Relaxed structures from a DFT study of one Sn atom on free-standing monolayer 1H-NbS2 with two S vacancies, one in each face and as close as they can be

They can include metastable forms and reference structures, such as a clean host or a free molecule. Learned potentials proposed many of the starting structures, and made any amorphous part.

A slab (Nb16S30Sn), relaxed in rev-vdW-DF2:
47
Lattice="13.3287 0 0 -6.6643 11.543 0 0 0 17" pbc="T T F"
S 6.653 0.014 6.433
S 10.002 0.002 6.377
S 1.66 2.8 6.429
S 8.327 2.889 6.45
S 11.664 2.881 6.377
S -0.002 5.784 6.434
S 3.353 5.76 6.435
S 9.979 5.775 6.433
S -1.681 8.667 6.449
S 1.655 8.654 6.433
S 5.07 8.706 6.429
S 3.255 0.026 6.461
S 4.981 2.882 6.484
S 6.66 5.789 6.485
S 8.27 8.713 6.46
Nb 11.728 0.925 7.79
Nb 1.573 0.913 7.977
Nb 5.025 0.949 8.024
Nb 8.32 0.965 7.995
Nb 0.024 3.825 7.959
Nb 6.678 3.839 8.039
Nb 3.31 3.873 8.019
Nb 9.99 3.856 7.995
Nb -1.687 6.723 8.003
Nb 1.691 6.72 7.994
Nb 4.966 6.741 8.019
Nb 8.356 6.72 8.024
Nb -3.349 9.629 8.016
Nb 0 9.643 8.003
Nb 3.364 9.61 7.959
Nb 6.66 9.725 7.977
S 10.14 0.004 9.501
S 11.732 2.76 9.501
S 0.005 5.75 9.542
S 1.688 8.664 9.542
S 3.224 0.025 9.556
S 6.683 0.009 9.591
S 1.605 2.787 9.561
S 4.968 2.879 9.577
S 8.358 2.871 9.577
S 3.337 5.769 9.594
S 6.656 5.802 9.576
S 9.998 5.751 9.591
S -1.671 8.661 9.568
S 8.256 8.74 9.557
S 5.053 8.761 9.561
Sn 12.624 0.407 10.623

A slab (Nb16S30Sn), relaxed in rev-vdW-DF2:
47
Lattice="13.3287 0 0 -6.6643 11.543 0 0 0 17" pbc="T T F"
S 1.667 2.824 6.403
S 11.653 2.831 6.394
S 3.351 5.749 6.425
S 0.001 5.765 6.42
S 9.975 5.755 6.418
S -1.671 8.644 6.435
S 1.674 8.64 6.435
S 5.064 8.692 6.442
S 8.258 8.696 6.443
S -3.391 11.536 6.405
S -0.003 11.537 6.427
S 3.38 11.537 6.395
S 4.989 2.862 6.46
S 8.325 2.864 6.458
S 6.66 5.774 6.464
Nb 1.575 0.903 7.882
Nb 11.742 0.91 7.868
Nb -0.001 3.811 7.942
Nb 5.005 0.926 7.997
Nb 8.337 0.924 7.994
Nb 6.663 3.837 8.026
Nb 3.333 3.855 7.999
Nb 9.993 3.854 7.991
Nb -1.686 6.694 7.987
Nb 1.688 6.699 7.991
Nb 4.972 6.705 8.013
Nb 8.353 6.701 8.009
Nb -3.353 9.607 7.984
Nb 0.011 9.62 7.994
Nb 3.364 9.617 7.984
Nb 6.664 9.706 7.981
S 3.189 0.003 9.519
S 10.139 0.002 9.523
S 1.597 2.768 9.54
S 11.718 2.775 9.531
S -0.001 5.73 9.532
S -1.68 8.643 9.543
S 1.682 8.642 9.547
S 5.057 8.724 9.55
S 8.265 8.72 9.544
S 4.972 2.848 9.563
S 8.347 2.851 9.557
S 3.334 5.746 9.585
S 9.992 5.745 9.581
S 6.663 5.787 9.573
S 0.002 11.534 9.574
Sn -0.04 0.796 10.606

A slab (Nb16S30Sn), relaxed in rev-vdW-DF2:
47
Lattice="13.3287 0 0 -6.6643 11.543 0 0 0 17" pbc="T T F"
Sn 12.558 0.196 6.387
S 6.668 5.65 7.241
S 8.393 2.754 7.313
S 10.094 5.594 7.262
S 3.385 5.693 7.328
S -1.597 8.573 7.31
S 5.02 8.702 7.328
S 1.655 2.706 7.389
S 5.041 2.781 7.356
S 0.049 5.64 7.369
S 1.723 8.582 7.407
S 3.427 11.448 7.431
S -3.348 11.495 7.368
S 0.072 11.461 7.351
S 11.771 2.656 7.455
S 8.3 8.645 7.961
Nb 8.403 6.395 8.771
Nb 5.065 0.835 8.912
Nb 8.357 0.899 8.946
Nb 9.988 3.716 8.924
Nb 3.359 3.773 8.889
Nb 6.772 3.754 8.863
Nb -1.626 6.633 8.893
Nb 1.718 6.629 8.923
Nb 5.062 6.676 8.855
Nb -3.07 9.618 8.917
Nb 0.022 9.568 8.94
Nb 1.718 0.882 9.018
Nb 0.069 3.752 8.991
Nb 3.368 9.545 9.002
Nb 6.448 9.698 9.017
Nb 11.636 0.834 9.192
S 5.056 2.81 10.416
S 3.426 5.692 10.449
S 6.717 5.719 10.41
S 10.015 5.704 10.448
S 1.75 2.794 10.535
S 8.357 2.808 10.503
S 0.032 5.711 10.498
S -1.628 8.539 10.513
S 1.678 8.546 10.499
S 5.064 8.537 10.541
S -3.283 11.458 10.533
S 0.042 11.468 10.506
S -1.64 2.86 10.564
S 3.278 11.441 10.613
S -6.582 11.474 10.612
